Relaxed surfaces of Ni5Al4Ge2 (P-3m1)

Miller indices refer to the conventional cell with roughly a = 4.0 Å, c = 9.8 Å. A slab's termination, or an adsorbate's site, needn't be the most stable one. Unless it was free, the lattice is the bulk crystal's, which may come from another functional.

A (0001) slab (8 Al, 4 Ge and 10 Ni atoms), relaxed in r2SCAN:
22
Lattice="4.0603 0 0 -2.0302 3.5164 0 0 0 31.9141" pbc="T T F"
Ge 0 2.344 6.961
Ni 2.03 1.172 7.816
Al 0 0 8.528
Ni 0 2.344 9.424
Al 2.03 1.172 10.246
Ni 0 0 11.061
Al 0 2.344 11.874
Ni 2.03 1.172 12.774
Al 0 0 13.518
Ni 0 2.344 14.386
Ge 2.03 1.172 15.155
Ge 0 2.344 16.759
Ni 2.03 1.172 17.528
Al 0 0 18.396
Ni 0 2.344 19.14
Al 2.03 1.172 20.041
Ni 0 0 20.854
Al 0 2.344 21.668
Ni 2.03 1.172 22.49
Al 0 0 23.386
Ni 0 2.344 24.098
Ge 2.03 1.172 24.953
